Relaxed structures from a DFT study of an O vacancy near the interface of amorphous Al2O3 on amorphous In3GaZn2O8

They can include metastable forms and reference structures, such as a clean host or a free molecule. Learned potentials proposed many of the starting structures, and made any amorphous part.

A periodic cell (Al52Ga10In30O157Zn20, charge +2), relaxed in HSE06:
269
Lattice="11 0 0 0 11 0 0 0 26.1985" pbc="T T T"
O 0.375 10.177 0.171
In 8.353 3.568 0.331
O 7.537 9.473 0.292
In 2.584 3.823 0.554
O 5.607 7.167 0.63
Zn 3.593 0.505 0.729
Zn 6.855 0.231 0.764
Ga 5.763 5.278 1.022
O 6.01 3.214 1.147
O 9.248 5.252 1.107
In 3.541 7.544 1.065
O 1.386 7.835 1.128
In 9.402 9.204 1.103
In 0.116 6.13 1.209
Zn 0.045 2.503 1.51
O 3.886 5.252 1.459
O 3.339 9.793 1.643
O 9.185 2.329 1.765
Zn 1.418 9.858 1.868
O 3.391 2.129 1.976
O 1.086 4.037 2.118
O 5.898 0.17 2.479
O 0.889 0.913 2.517
O 9.381 7.624 2.54
O 8.977 10.577 2.641
O 6.519 5.571 2.749
In 5.474 2.185 2.809
Zn 8.486 5.776 2.842
O 4.108 7.468 3.118
Zn 4.091 4.921 3.37
O 0.771 6.596 3.401
Ga 10.469 0.17 3.505
Ga 2.364 1.608 3.462
In 4.351 9.664 3.452
Zn 8.929 2.64 3.624
O 0.464 9.555 3.655
Ga 10.537 7.894 3.897
O 9.495 4.441 4.028
O 7.227 1.926 4.098
In 0.717 4.601 4.085
In 6.092 7.015 4.246
Zn 2.531 7.129 4.228
O 6.131 9.049 4.246
In 7.352 10.726 4.195
O 3.401 0.331 4.314
O 4.859 3.455 4.348
O 1.734 2.761 4.745
O 2.735 5.273 4.741
O 10.137 1.381 4.828
O 8.01 6.624 5.093
O 2.957 8.672 5.306
Zn 1.215 9.399 5.543
O 8.794 9.947 5.548
O 10.69 7.913 5.721
In 6.135 2.464 5.82
O 6.21 0.372 6.011
In 8.992 4.927 6.015
O 5.077 6.575 6.018
Zn 4.077 0.271 6.129
O 0.175 4.764 6.139
Zn 0.438 2.632 6.233
In 3.069 3.87 6.212
O 4.213 2.156 6.626
In 8.619 8.076 6.551
In 9.744 0.358 6.727
O 7.351 3.821 6.826
Zn 0.33 6.499 7.049
O 0.667 10.531 6.973
In 3.967 8.018 7.064
Zn 5.906 5.319 7.21
O 9.925 2.379 7.427
O 9.383 6.3 7.596
O 4.279 10.052 7.597
O 1.806 2.893 7.676
O 7.041 8.571 7.738
O 1.663 7.679 7.833
O 4.185 4.539 7.977
In 6.438 10.597 7.982
O 8.417 0.33 8.348
Ga 0.816 9.33 8.356
In 3.914 2.475 8.681
In 8.073 2.479 8.657
O 6.087 1.756 8.783
O 6.608 5.704 8.922
O 10.102 9.094 8.981
O 4.31 7.709 9.107
In 0.286 2.992 9.184
Zn 8.577 5.551 9.255
In 6.54 7.793 9.645
O 9.325 3.814 9.706
Zn 2.189 7.412 9.811
O 1.873 9.524 9.841
In 3.995 9.892 9.828
O 3.397 0.901 9.863
O 10.964 1.068 9.938
In 4.701 5.306 10.003
O 6.091 9.883 10.005
In 9.291 10.926 10.258
O 1.785 3.738 10.391
O 8.468 7.108 10.467
Ga 10.087 7.966 10.476
Zn 1.633 0.403 10.57
O 4.567 3.275 10.615
O 0.462 6.814 10.64
O 8.038 1.577 10.815
Zn 5.985 1.743 10.822
O 3.129 6.304 11.087
O 5.906 6.455 11.303
Ga 2.982 2.855 11.59
O 9.833 9.447 11.63
In 1.355 5.302 11.888
In 9.048 2.911 12.04
O 3.717 9.501 11.993
O 2.066 1.365 12.204
Zn 7.738 6.435 12.23
O 10.772 3.918 12.419
In 4.467 7.458 12.369
O 5.408 1.227 12.585
O 7.87 4.538 12.639
O 6.182 8.57 12.819
Zn 5.513 10.341 12.769
O 2.884 4.135 12.871
O 10.021 1.331 13.264
Ga 9.889 8.925 13.399
Ga 0.843 1.444 13.556
O 8.646 7.555 13.591
In 2.442 9.418 13.65
O 0.603 8.371 13.779
O 0.807 5.661 13.994
O 3.344 7.508 14.032
Al 10.9 4.197 14.149
Ga 5.924 1.952 14.188
O 5.66 3.798 14.284
Al 7.463 4.197 14.322
O 7.744 2.382 14.359
Zn 3.853 4.433 14.416
O 1.377 10.973 14.522
In 7.101 8.576 14.648
O 0.902 2.868 14.72
O 6.363 10.565 14.677
O 9.405 9.935 14.88
O 9.4 4.477 15.038
Al 0.721 7.068 14.971
In 9.15 1.069 15.223
O 7.236 5.672 15.389
O 3.052 9.386 15.721
O 5.251 1.588 15.935
O 4.04 5.773 15.918
Al 8.937 5.969 15.942
O 10.183 7.251 15.889
Al 3.616 7.637 15.87
O 5.604 7.696 15.971
O 1.901 6.866 16.226
Al 1.814 10.538 16.241
Al 6.146 0.095 16.323
O 2.999 3.53 16.268
Al 5.745 5.874 16.43
Al 9.755 8.955 16.356
Al 1.2 2.648 16.488
O 10.364 2.083 16.687
Al 2.372 5.191 16.701
O 8.056 8.498 16.651
O 7.825 0.436 16.809
O 2.027 1.15 16.87
Al 4.54 2.887 16.948
O 0.29 9.732 16.929
O 0.637 4.32 17.042
O 5.717 4.202 17.261
Al 9.766 3.605 17.409
O 5.493 9.871 17.406
O 8.883 5.186 17.537
Al 6.517 8.293 17.511
O 8.032 2.916 17.845
O 3.835 7.78 17.86
O 6.611 6.433 17.988
Al 7.261 4.489 18.123
O 2.583 10.286 18.224
Al 4.074 9.433 18.341
Al 7.91 1.263 18.359
O 4.185 2.038 18.436
O 2.536 5.324 18.447
Al 2.527 1.152 18.694
Al 0.831 9.645 18.661
O 1.412 2.59 18.802
Al 2.689 6.987 18.933
Al 1.099 4.393 19.076
O 6.462 0.645 19.19
O 10.187 3.528 19.212
O 1.313 8.027 19.162
O 6.804 8.58 19.263
O 10.143 9.124 19.264
O 9.318 0.921 19.379
Al 10.877 1.882 19.536
O 0.041 5.773 19.504
O 0.769 0.228 19.557
Al 7.212 6.854 19.695
Al 5.043 1.58 19.944
O 7.489 4.784 19.885
Al 10.659 7.474 19.915
Al 9.423 5.082 19.989
O 8.92 6.851 20.037
O 4.524 9.419 20.14
Al 6.372 10.043 20.294
Al 9.476 10.386 20.259
O 3.338 0.917 20.402
O 3.444 6.829 20.516
O 5.871 2.898 20.933
O 1.88 4.332 20.859
O 5.934 6.453 20.882
O 7.969 10.243 21.079
O 0.443 1.933 21.274
Al 6.11 4.704 21.294
Al 4.82 7.827 21.261
Al 0.945 0.221 21.433
O 5.552 0.42 21.413
Al 3.778 10.521 21.484
Al 2.952 5.539 21.598
O 0.142 7.483 21.63
O 2.069 9.866 21.568
O 9.752 4.729 21.711
O 10.407 10.441 21.738
Al 1.411 3.126 22.042
O 6.152 8.838 21.973
Al 6.434 1.771 22.238
O 4.366 4.635 22.207
Al 1.699 8.186 22.379
Al 0.141 5.81 22.523
O 3.633 8.31 22.566
Al 7.569 9.555 22.644
O 8.123 2.213 22.691
O 7.152 4.831 22.815
O 1.919 6.356 22.757
Al 8.716 3.944 22.9
O 2.785 2.444 22.981
O 0.681 4.097 23.251
O 3.951 10.934 23.318
Al 10.466 10.03 23.425
O 0.994 0.449 23.455
Al 4.144 3.447 23.497
O 8.995 8.914 23.486
O 7.045 0.027 23.635
O 5.583 2.413 23.678
Al 2.63 0.914 23.868
O 0.738 8.831 23.87
O 10.147 6.018 23.968
O 5.041 6.47 24.132
Al 8.348 1.266 24.215
Al 6.577 5.761 24.225
Al 4.149 7.922 24.182
Al 5.385 10.795 24.339
Al 9.32 7.429 24.46
O 9.791 0.326 24.553
O 9.278 3.591 24.562
Al 0 4.088 24.839
O 7.608 7.101 24.837
O 5.388 9.102 24.823
Al 0.478 0.746 25.299
O 4.038 3.449 25.286
O 2.837 8.099 25.332
O 2.307 0.84 25.559
Al 5.718 2.64 25.577
O 6.6 4.605 25.576
Al 1.045 8.513 25.616
O 7.472 1.812 25.656
O 5.197 0.793 25.812
O 0.328 2.478 25.762
Al 6.562 8.193 25.794
O 1.08 5.052 25.877
O 10.257 7.86 25.91

A periodic cell (Al52Ga10In30O157Zn20, charge +2), relaxed in HSE06:
269
Lattice="11 0 0 0 11 0 0 0 26.1985" pbc="T T T"
O 0.349 10.07 0.15
O 7.577 9.483 0.195
In 8.279 3.513 0.485
Zn 6.896 0.2 0.735
Zn 3.612 0.334 0.701
In 2.628 3.716 0.679
O 5.637 7.193 0.702
In 9.454 9.255 0.947
Ga 5.777 5.273 1.014
O 6.044 3.162 1.115
In 3.534 7.486 1.08
O 1.393 7.765 1.1
In 10.91 6.255 1.196
O 9.215 5.075 1.431
O 3.903 5.227 1.444
Zn 0.06 2.304 1.556
O 3.33 9.67 1.671
O 9.213 2.237 1.817
O 3.458 1.954 1.874
Zn 1.4 9.712 1.919
O 9.63 7.655 2.208
O 5.918 0.003 2.448
O 1.379 3.456 2.434
O 0.908 0.712 2.516
O 8.934 10.447 2.628
In 5.476 2.029 2.707
O 6.49 5.462 2.77
Zn 8.498 5.497 3.176
O 4.091 7.397 3.152
Ga 2.299 1.721 3.375
Zn 4.194 4.901 3.39
O 0.651 6.426 3.481
Ga 10.463 10.967 3.483
In 4.169 9.605 3.567
Zn 9.014 2.513 3.701
O 0.45 9.378 3.687
Ga 10.324 7.751 3.894
O 7.242 1.843 4.002
In 6.169 7.09 4.021
O 4.88 3.323 4.162
In 0.739 4.449 4.215
In 7.285 10.675 4.16
O 3.343 0.374 4.3
Zn 2.458 7.038 4.264
O 9.576 4.246 4.426
O 8.298 7.057 4.457
O 5.908 9.068 4.556
O 2.808 5.199 4.715
O 10.093 1.18 4.756
O 1.729 2.606 4.933
O 2.999 8.576 5.366
Zn 1.194 9.257 5.6
O 8.617 9.921 5.615
In 6.123 2.532 5.654
O 10.621 7.972 5.72
O 6.21 0.465 6.023
O 5.564 6.517 5.966
Zn 4.125 0.435 6.063
Zn 1.007 1.641 6.43
In 2.788 3.996 6.401
O 0.623 4.846 6.4
In 8.475 7.969 6.37
O 4.223 2.326 6.585
In 9.498 4.225 6.582
In 9.514 0.438 6.662
O 7.407 3.651 6.805
In 4.66 8.202 6.813
O 0.611 10.663 6.894
Zn 0.229 6.618 7.017
O 10.297 2.341 7.166
Zn 6.012 5.157 7.241
O 9.202 6.239 7.373
O 4.333 10.166 7.544
O 6.906 8.574 7.664
O 1.943 2.637 7.888
O 4.124 4.647 7.947
O 1.314 7.852 7.965
In 6.446 10.76 8.004
O 8.332 0.654 8.358
Ga 0.679 9.55 8.401
In 3.913 2.46 8.65
In 7.636 2.863 8.949
O 4.457 7.72 8.907
O 5.913 1.732 8.958
O 9.409 4.001 9.031
In 0.249 2.994 9.108
O 6.682 4.955 9.063
O 9.96 9.361 9.064
Zn 8.532 5.722 9.165
In 6.493 7.969 9.684
In 3.941 9.796 9.703
Zn 1.937 7.463 9.753
O 1.827 9.639 9.846
O 0.08 1.076 9.873
In 4.577 5.379 9.885
O 3.57 0.844 9.973
O 6.059 9.98 10.02
In 9.284 0.178 10.241
O 1.488 3.991 10.434
O 8.361 7.219 10.398
Ga 9.934 8.197 10.527
Zn 1.74 0.484 10.627
O 4.298 3.369 10.596
O 8.153 1.86 10.836
O 0.265 7.017 10.779
Zn 5.368 1.556 10.85
O 2.997 6.439 10.959
O 5.829 6.515 11.129
Ga 2.724 3.16 11.575
O 9.686 9.635 11.699
In 1.116 5.493 11.949
O 3.731 9.478 11.972
O 2.013 1.577 12.199
Zn 7.636 6.564 12.242
In 4.375 7.408 12.316
In 8.91 2.894 12.417
O 10.624 3.974 12.587
O 5.444 1.116 12.659
O 7.793 4.694 12.768
Zn 5.525 10.221 12.783
O 2.774 4.421 12.866
O 6.163 8.413 12.858
O 10.036 1.323 13.407
Ga 9.881 9.031 13.437
Ga 0.869 1.499 13.62
O 8.667 7.627 13.582
In 2.464 9.411 13.648
O 0.588 8.443 13.829
O 0.699 5.756 14.049
O 3.335 7.495 14.032
Ga 5.893 1.91 14.218
O 7.723 2.466 14.348
O 5.517 3.753 14.291
Al 10.916 4.239 14.301
Al 7.227 4.26 14.352
O 1.467 0.014 14.505
Zn 3.723 4.444 14.457
In 7.114 8.552 14.691
O 6.36 10.525 14.703
O 0.972 2.916 14.778
Al 0.689 7.147 15.041
O 9.399 9.966 14.963
In 9.179 1.088 15.326
O 9.525 4.431 15.383
O 7.237 5.656 15.474
O 3.086 9.391 15.713
O 4.032 5.793 15.948
Al 3.619 7.644 15.881
O 5.279 1.58 15.969
O 10.163 7.287 15.966
O 5.606 7.696 16
Al 8.934 5.996 16.077
Al 1.866 10.556 16.24
O 3.03 3.556 16.296
O 1.904 6.9 16.252
Al 6.157 0.076 16.354
Al 9.751 8.988 16.437
Al 5.716 5.896 16.509
Al 1.255 2.668 16.569
O 10.424 2.085 16.737
Al 2.376 5.223 16.748
O 8.049 8.489 16.693
O 7.832 0.451 16.825
O 2.101 1.163 16.863
O 0.331 9.756 16.915
Al 4.555 2.891 16.975
O 0.691 4.367 17.041
Al 9.784 3.683 17.294
O 5.719 4.212 17.284
O 5.502 9.864 17.436
Al 6.511 8.291 17.555
O 8.88 5.26 17.688
O 8.047 2.952 17.784
O 3.841 7.779 17.886
O 6.584 6.446 18.037
Al 7.258 4.495 18.166
O 2.609 10.296 18.217
Al 7.918 1.315 18.364
Al 4.082 9.428 18.367
O 4.211 2.061 18.465
O 2.556 5.335 18.489
Al 0.858 9.666 18.65
Al 2.559 1.163 18.706
O 1.448 2.615 18.754
Al 2.691 7 18.974
O 10.226 3.555 19.134
Al 1.09 4.414 19.086
O 6.474 0.681 19.168
O 1.328 8.062 19.184
O 10.137 9.142 19.2
O 6.81 8.587 19.294
O 9.333 0.948 19.355
O 0.792 0.255 19.521
Al 10.89 1.911 19.489
O 0.054 5.82 19.451
Al 7.215 6.861 19.745
O 7.484 4.791 19.914
Al 9.439 5.095 19.908
Al 10.658 7.497 19.908
Al 5.074 1.614 19.982
O 8.926 6.868 20.064
O 4.53 9.424 20.148
Al 9.483 10.405 20.22
Al 6.378 10.07 20.293
O 3.341 0.943 20.41
O 3.432 6.834 20.558
O 1.827 4.36 20.914
O 5.936 6.458 20.925
O 5.905 2.901 20.987
O 7.983 10.274 21.05
O 0.459 1.949 21.233
Al 6.144 4.698 21.343
Al 4.829 7.837 21.286
Al 0.971 0.235 21.406
O 5.574 0.44 21.385
O 2.096 9.868 21.538
Al 3.799 10.546 21.465
O 9.854 4.664 21.6
Al 2.944 5.542 21.644
O 0.149 7.485 21.621
O 10.434 10.432 21.681
O 6.155 8.874 21.981
Al 1.364 3.133 22.088
O 4.362 4.641 22.243
Al 6.522 1.75 22.302
Al 1.711 8.19 22.366
Al 0.11 5.785 22.476
O 3.628 8.278 22.585
Al 7.567 9.635 22.632
O 8.183 2.348 22.711
O 7.193 4.889 22.847
O 1.87 6.336 22.799
O 2.767 2.457 23.009
Al 8.851 4.163 22.986
O 3.989 10.937 23.273
O 1.009 0.465 23.389
O 0.632 4.065 23.357
O 8.987 8.935 23.438
Al 10.46 10.031 23.371
Al 4.144 3.44 23.524
O 7.043 0.127 23.557
O 5.594 2.428 23.697
O 9.795 5.897 23.718
Al 2.652 0.881 23.831
O 0.762 8.861 23.833
O 5.023 6.452 24.202
Al 4.155 7.918 24.197
Al 8.544 1.531 24.259
Al 6.573 5.773 24.252
Al 9.252 7.407 24.342
Al 5.423 10.799 24.303
O 9.829 0.329 24.527
O 9.332 3.414 24.658
O 7.58 7.131 24.837
O 5.387 9.108 24.816
Al 0.076 3.804 24.978
Al 0.54 0.591 25.279
O 4.024 3.407 25.316
O 2.838 8.052 25.327
O 2.349 0.594 25.498
Al 5.711 2.573 25.573
O 6.652 4.645 25.615
Al 1.064 8.442 25.57
O 7.493 1.791 25.673
O 10.308 7.727 25.728
O 5.216 0.751 25.8
O 0.448 2.278 25.826
Al 6.549 8.203 25.804
O 0.916 4.852 26.139

A periodic cell (Al52Ga10In30O157Zn20), relaxed in HSE06:
269
Lattice="11 0 0 0 11 0 0 0 26.1985" pbc="T T T"
O 0.326 10.141 0.192
O 7.528 9.547 0.268
In 8.26 3.556 0.422
In 2.593 3.829 0.606
O 5.574 7.237 0.625
Zn 3.597 0.48 0.777
Zn 6.857 0.287 0.851
O 9.258 5.247 0.935
Ga 5.736 5.336 1.04
In 3.503 7.559 1.05
O 1.35 7.813 1.099
In 9.389 9.212 1.064
O 6.011 3.252 1.2
In 0.107 6.123 1.243
O 3.862 5.318 1.382
Zn 0.032 2.506 1.59
O 3.282 9.774 1.706
O 9.169 2.35 1.826
O 3.329 2.127 1.922
Zn 1.347 9.785 1.935
O 1.055 4.091 2.123
O 9.371 7.616 2.399
O 5.866 0.292 2.517
O 0.856 0.892 2.553
O 8.893 10.596 2.621
O 6.576 5.689 2.726
Zn 8.516 5.775 2.651
In 5.418 2.3 2.952
O 3.921 7.373 3.116
Ga 2.362 1.612 3.448
Zn 4.006 5.297 3.401
O 0.565 6.629 3.446
Ga 10.382 0.177 3.512
In 4.265 9.574 3.535
O 0.284 9.513 3.647
Zn 8.864 2.7 3.691
O 9.493 4.524 3.909
Ga 10.19 7.827 4.048
In 0.706 4.625 4.11
O 6.142 9.007 4.078
O 7.166 1.985 4.202
O 4.548 3.663 4.2
Zn 2.287 7.228 4.223
In 7.309 10.735 4.214
O 3.447 0.382 4.309
In 6.381 7.001 4.386
O 1.737 2.777 4.721
O 10.08 1.419 4.819
O 2.581 5.424 4.887
O 8.461 7.056 4.96
O 2.916 8.771 5.232
Zn 1.146 9.48 5.454
O 8.85 9.958 5.578
O 7.016 4.581 5.847
O 10.832 7.947 5.819
In 8.975 5.125 5.888
In 3.28 3.826 6.024
O 5.115 6.769 5.994
O 6.305 0.275 6.058
Zn 4.265 0.351 6.081
O 0.071 4.718 6.139
In 6.6 2.485 6.185
Zn 0.537 2.666 6.26
O 4.502 2.222 6.57
In 9.752 0.403 6.742
In 8.873 8.231 6.867
Zn 0.409 6.421 7.024
In 3.883 8.051 7.024
O 0.681 10.544 6.975
Zn 5.852 5.398 7.157
O 10.123 2.302 7.517
O 1.965 2.878 7.638
O 9.413 6.272 7.631
O 4.282 10.066 7.57
O 1.751 7.615 7.812
O 7.106 8.576 7.845
O 4.213 4.548 7.956
In 6.456 10.566 8.066
Ga 0.834 9.254 8.261
O 8.479 0.243 8.462
In 3.924 2.417 8.609
In 8.048 2.435 8.638
O 10.11 8.86 8.782
O 5.934 1.488 8.938
O 6.603 5.657 8.9
O 4.302 7.721 9.085
In 0.35 2.913 9.161
Zn 8.565 5.452 9.229
In 6.504 7.718 9.662
In 3.926 9.89 9.734
O 3.27 0.88 9.824
O 9.357 3.752 9.789
Zn 2.197 7.385 9.811
O 1.801 9.473 9.802
In 4.682 5.254 9.952
O 10.931 1.077 10.105
O 6.018 9.786 10.174
O 1.733 3.727 10.417
Ga 10.064 7.894 10.388
In 9.242 10.991 10.401
O 8.457 7.026 10.477
Zn 1.589 0.323 10.61
O 4.526 3.238 10.591
O 0.47 6.799 10.662
O 7.988 1.613 10.878
Zn 5.933 1.757 10.87
O 3.123 6.25 11.067
O 5.888 6.38 11.319
Ga 2.948 2.819 11.557
O 9.828 9.379 11.568
In 1.342 5.285 11.909
O 3.653 9.405 11.909
In 9.101 2.977 11.97
O 2.086 1.317 12.228
Zn 7.723 6.4 12.252
Zn 5.566 10.217 12.269
In 4.431 7.386 12.357
O 10.768 3.955 12.53
O 5.427 1.074 12.578
O 7.881 4.518 12.737
O 2.866 4.095 12.854
O 6.129 8.527 12.863
O 10.038 1.332 13.27
Ga 9.904 8.867 13.365
Ga 0.86 1.419 13.57
O 8.614 7.555 13.595
In 2.482 9.412 13.638
O 0.618 8.348 13.779
O 3.333 7.494 14.033
O 0.867 5.639 14.055
Ga 5.975 1.646 14.239
O 5.561 3.555 14.256
Al 7.262 4.062 14.308
Al 10.974 4.17 14.257
O 7.736 2.331 14.446
Zn 3.799 4.257 14.441
O 1.396 10.938 14.53
In 7.096 8.669 14.636
O 0.979 2.82 14.756
O 9.419 9.905 14.845
O 6.467 10.675 14.755
Al 0.75 7.062 14.997
In 9.193 1.049 15.238
O 9.591 4.39 15.336
O 7.246 5.519 15.407
O 3.087 9.364 15.723
O 4.054 5.739 15.886
O 10.186 7.232 15.884
Al 3.637 7.611 15.859
O 5.633 7.661 15.948
Al 8.938 5.938 15.981
O 5.297 1.53 16.052
Al 1.847 10.51 16.241
O 3.044 3.498 16.291
O 1.928 6.868 16.258
Al 9.764 8.942 16.334
Al 6.238 0.087 16.447
Al 5.746 5.845 16.432
Al 1.254 2.614 16.541
O 8.063 8.475 16.631
O 10.427 2.045 16.715
Al 2.412 5.179 16.707
O 7.939 0.379 16.88
O 2.088 1.113 16.878
O 0.307 9.71 16.917
Al 4.571 2.849 16.988
O 0.716 4.319 17.031
Al 9.796 3.651 17.25
O 5.714 4.189 17.285
O 5.522 9.818 17.419
Al 6.533 8.251 17.509
O 8.89 5.23 17.62
O 8.057 2.926 17.779
O 3.863 7.745 17.867
O 6.607 6.42 17.98
Al 7.27 4.475 18.124
O 2.606 10.255 18.232
Al 4.092 9.397 18.342
Al 7.955 1.297 18.375
O 4.189 2.046 18.491
O 2.575 5.308 18.458
Al 2.547 1.128 18.717
Al 0.845 9.643 18.656
O 1.45 2.588 18.767
Al 2.696 6.973 18.942
Al 1.102 4.393 19.044
O 6.474 0.663 19.148
O 10.227 3.541 19.115
O 1.328 8.03 19.161
O 6.818 8.558 19.263
O 10.154 9.138 19.258
O 9.338 0.951 19.408
O 0.067 5.797 19.443
O 0.793 0.24 19.526
Al 10.894 1.902 19.489
Al 7.213 6.83 19.703
O 7.479 4.776 19.881
Al 9.442 5.079 19.876
Al 10.66 7.478 19.894
Al 5.061 1.583 19.983
O 8.928 6.846 20.006
O 4.531 9.403 20.135
Al 6.375 10.033 20.277
Al 9.48 10.399 20.253
O 3.329 0.908 20.43
O 3.431 6.826 20.54
O 1.848 4.346 20.88
O 5.929 6.441 20.886
O 5.886 2.883 20.983
O 7.968 10.257 21.056
O 0.456 1.945 21.236
Al 6.125 4.688 21.323
Al 4.825 7.819 21.277
Al 0.959 0.236 21.416
O 5.566 0.411 21.38
O 2.061 9.862 21.549
Al 3.783 10.504 21.489
O 9.8 4.701 21.592
Al 2.933 5.54 21.627
O 0.126 7.487 21.611
O 10.414 10.461 21.721
O 6.157 8.848 21.968
Al 1.37 3.139 22.06
O 4.352 4.635 22.227
Al 6.491 1.73 22.301
Al 1.675 8.196 22.372
Al 0.083 5.804 22.48
O 3.618 8.33 22.559
Al 7.54 9.639 22.648
O 8.149 2.34 22.675
O 7.162 4.9 22.839
O 1.864 6.351 22.772
Al 8.796 4.129 22.935
O 2.746 2.469 23.015
O 0.593 4.08 23.28
O 3.964 10.964 23.3
O 0.992 0.465 23.431
Al 10.438 10.072 23.415
Al 4.138 3.439 23.513
O 8.961 8.969 23.476
O 7.02 0.15 23.56
O 5.571 2.413 23.699
O 9.828 5.951 23.758
O 0.713 8.857 23.845
Al 2.626 0.907 23.866
O 5.003 6.514 24.109
Al 6.539 5.811 24.244
Al 4.141 7.985 24.185
Al 8.513 1.568 24.255
Al 5.402 10.877 24.344
Al 9.243 7.439 24.405
O 9.805 0.386 24.55
O 9.302 3.422 24.58
O 7.55 7.165 24.847
O 5.383 9.168 24.804
Al 0.036 3.908 24.915
Al 0.501 0.68 25.334
O 4.017 3.442 25.3
O 2.811 8.142 25.314
O 2.319 0.711 25.548
Al 5.689 2.648 25.616
O 6.565 4.651 25.592
Al 1.008 8.499 25.595
O 7.454 1.85 25.669
O 5.186 0.819 25.84
O 0.383 2.392 25.839
O 10.245 7.831 25.809
Al 6.536 8.27 25.81
O 1.036 5.008 25.865
